Relaxed surfaces of LaNiGe3 (Cmmm)

Miller indices refer to the conventional cell with roughly a = 22.0 Å, b = 4.2 Å, c = 4.2 Å. A slab's termination, or an adsorbate's site, needn't be the most stable one. Unless it was free, the lattice is the bulk crystal's, which may come from another functional.

A (311) slab (24 Ge, 8 La and 8 Ni atoms), relaxed in r2SCAN:
40
Lattice="5.9443 0 0 -1.5476 11.8386 0 0 0 24.8811" pbc="T T F"
Ge 3.118 4.615 7.935
Ge 4.623 8.431 8.215
La 4.468 1.779 8.265
La 0.031 5.687 8.304
Ge 1.316 8.441 8.318
Ni 1.564 0.568 8.373
Ge 1.478 2.86 8.521
Ni 2.981 6.83 8.719
Ge 1.69 10.82 8.709
Ge 4.293 10.828 8.662
Ge 0.074 3.561 10.642
Ge 1.665 7.297 10.733
Ge 4.416 7.306 10.676
Ni 3.044 11.202 10.718
La 1.576 0.637 11.013
La 3.034 4.502 11.063
Ge 4.536 1.607 11.431
Ni 0.064 5.748 11.525
Ge 1.504 9.648 11.468
Ge 4.574 9.628 11.486
Ge 3.119 2.399 13.45
Ge 1.534 6.216 13.395
Ge 4.604 6.196 13.413
Ni 0.1 10.095 13.356
La 3.075 11.342 13.818
La 0.136 3.368 13.868
Ge 4.443 8.547 14.149
Ge 1.637 0.444 14.239
Ni 3.064 4.642 14.163
Ge 1.692 8.538 14.205
Ge 1.816 5.015 16.219
Ge 4.418 5.023 16.173
Ni 3.127 9.014 16.163
Ge 0.234 1.145 16.36
Ni 0.148 3.437 16.508
La 3.187 2.226 16.616
Ge 4.792 7.403 16.563
La 0.133 10.157 16.577
Ge 1.485 7.413 16.666
Ge 2.99 11.229 16.946

A (111) slab (24 Ge, 8 La and 8 Ni atoms), relaxed in r2SCAN:
40
Lattice="5.9443 0 0 1.4656 11.0674 0 0 0 26.7882" pbc="T T F"
La 1.478 3.483 7.996
Ge 4.544 4.644 8.106
Ni 4.448 2.357 8.322
Ge 2.79 0.895 9.002
Ge 0.18 0.913 9.084
Ge 4.62 9.548 9.204
Ge 1.322 9.561 9.228
Ge 2.965 5.816 9.625
La 5.939 6.87 9.892
Ni 2.969 8.139 10.072
Ni 1.582 1.793 10.912
La 4.505 3.057 10.925
Ge 1.556 4.14 11.07
Ge 4.429 9.049 11.84
Ge 1.644 9.053 11.88
Ge 5.986 0.446 12.016
Ge 3.074 0.431 12.071
Ge 6.001 5.409 12.712
La 3.044 6.408 12.856
Ni 6.003 7.752 13.049
Ni 4.584 1.32 13.739
La 1.598 2.665 13.933
Ge 4.585 3.663 14.077
Ge 1.568 8.641 14.717
Ge 4.601 8.626 14.772
Ge 0.213 0.023 14.949
Ge 2.998 0.019 14.908
Ge 3.086 4.932 15.719
La 6.082 6.016 15.863
Ni 3.061 7.28 15.876
Ni 1.674 0.934 16.716
La 4.648 2.203 16.897
Ge 1.678 3.256 17.163
Ge 1.489 10.591 17.584
Ge 4.787 10.579 17.56
Ge 4.463 8.159 17.705
Ge 1.852 8.177 17.786
Ni 6.139 6.716 18.467
Ge 6.043 4.428 18.683
La 3.165 5.589 18.792

A (011) slab (42 Ge, 14 La and 14 Ni atoms), relaxed in r2SCAN:
70
Lattice="5.9443 0 0 0 21.9344 0 0 0 24.5556" pbc="T T F"
La 1.492 3.65 7.837
Ge 4.556 4.798 7.777
Ge 4.556 17.136 7.777
La 1.492 18.285 7.837
Ge 1.346 9.738 8.099
Ge 4.656 9.736 8.076
Ge 1.346 12.196 8.099
Ge 4.656 12.199 8.076
Ni 4.469 2.55 8.299
Ni 4.469 19.384 8.299
Ge 2.981 6.182 9.133
Ge 2.981 15.753 9.133
Ge 0.135 1.229 9.336
Ge 2.885 1.223 9.31
La 0.011 7.245 9.266
Ni 3.004 8.548 9.26
Ni 3.004 13.386 9.26
La 0.011 14.69 9.266
Ge 0.135 20.705 9.336
Ge 2.885 20.711 9.31
La 4.518 3.671 10.782
Ge 1.56 4.745 10.759
Ge 1.574 9.721 10.796
Ge 4.493 9.719 10.782
Ge 1.574 12.213 10.796
Ge 4.493 12.215 10.782
Ge 1.56 17.19 10.759
La 4.518 18.263 10.782
Ni 1.559 2.392 10.901
Ni 1.559 19.543 10.901
Ge 0.082 1.22 12.278
Ge 3.054 1.217 12.278
Ge 0.082 6.238 12.278
La 3.054 7.275 12.278
Ni 0.082 8.619 12.278
Ni 0.082 13.315 12.278
La 3.054 14.659 12.278
Ge 0.082 15.697 12.278
Ge 0.082 20.715 12.278
Ge 3.054 20.717 12.278
Ni 4.55 2.392 13.654
Ni 4.55 19.543 13.654
La 1.591 3.671 13.773
Ge 4.548 4.745 13.796
Ge 1.615 9.719 13.774
Ge 4.534 9.721 13.76
Ge 1.615 12.215 13.774
Ge 4.534 12.213 13.76
Ge 4.548 17.19 13.796
La 1.591 18.263 13.773
Ge 0.029 1.229 15.219
Ge 3.224 1.223 15.245
Ge 0.029 20.705 15.219
Ge 3.224 20.711 15.245
La 0.153 7.245 15.289
Ni 3.105 8.548 15.295
Ni 3.105 13.386 15.295
La 0.153 14.69 15.289
Ge 3.127 6.182 15.423
Ge 3.127 15.753 15.423
Ni 1.639 2.55 16.257
Ni 1.639 19.384 16.257
Ge 1.453 9.736 16.48
Ge 4.763 9.738 16.457
Ge 1.453 12.199 16.48
Ge 4.763 12.196 16.457
La 4.616 3.65 16.718
La 4.616 18.285 16.718
Ge 1.553 4.798 16.779
Ge 1.553 17.136 16.779

A (511) slab (30 Ge, 10 La and 10 Ni atoms), relaxed in r2SCAN:
50
Lattice="5.9443 0 0 1.3836 13.2469 0 0 0 27.7642" pbc="T T F"
Ni 5.929 10.867 8.254
Ge 1.686 9.282 8.448
Ge 4.121 9.49 8.388
La 2.849 12.254 8.515
Ge 6.086 1.764 8.758
Ge 5.802 13.135 8.911
La 3.009 2.725 9.319
Ge 1.673 5.455 9.688
Ge 4.298 5.42 9.897
Ni 5.963 3.783 9.977
Ni 3.064 9.32 10.466
Ge 1.413 7.656 10.751
Ge 4.612 7.615 10.909
La 5.956 10.468 10.951
Ge 3.088 0.164 11.201
Ge 2.963 11.373 11.598
La 6.036 1.039 11.809
Ge 1.51 3.893 11.936
Ge 4.68 3.831 12.076
Ni 3.048 2.156 12.471
Ni 6.08 7.652 12.828
Ge 1.693 5.95 13.322
Ge 4.478 5.978 13.291
La 3.057 8.801 13.48
Ge 1.545 11.742 13.717
Ge 6.028 9.664 14.047
La 4.517 12.604 14.284
Ge 4.497 2.209 14.442
Ge 1.712 2.181 14.473
Ni 0.11 0.507 14.936
Ni 3.142 6.003 15.293
Ge 1.51 4.328 15.688
Ge 4.681 4.266 15.828
La 6.099 7.119 15.956
Ge 4.611 10.032 16.166
Ge 3.102 7.995 16.563
La 1.618 10.938 16.813
Ge 1.578 0.544 16.856
Ge 4.777 0.503 17.013
Ni 4.51 12.086 17.298
Ni 6.171 4.376 17.787
Ge 1.892 2.739 17.867
Ge 4.517 2.704 18.076
La 3.182 5.434 18.445
Ge 1.772 8.271 18.854
Ge 6.049 6.395 19.006
La 4.725 9.152 19.249
Ge 5.888 12.124 19.316
Ge 3.453 11.916 19.377
Ni 1.645 10.539 19.51
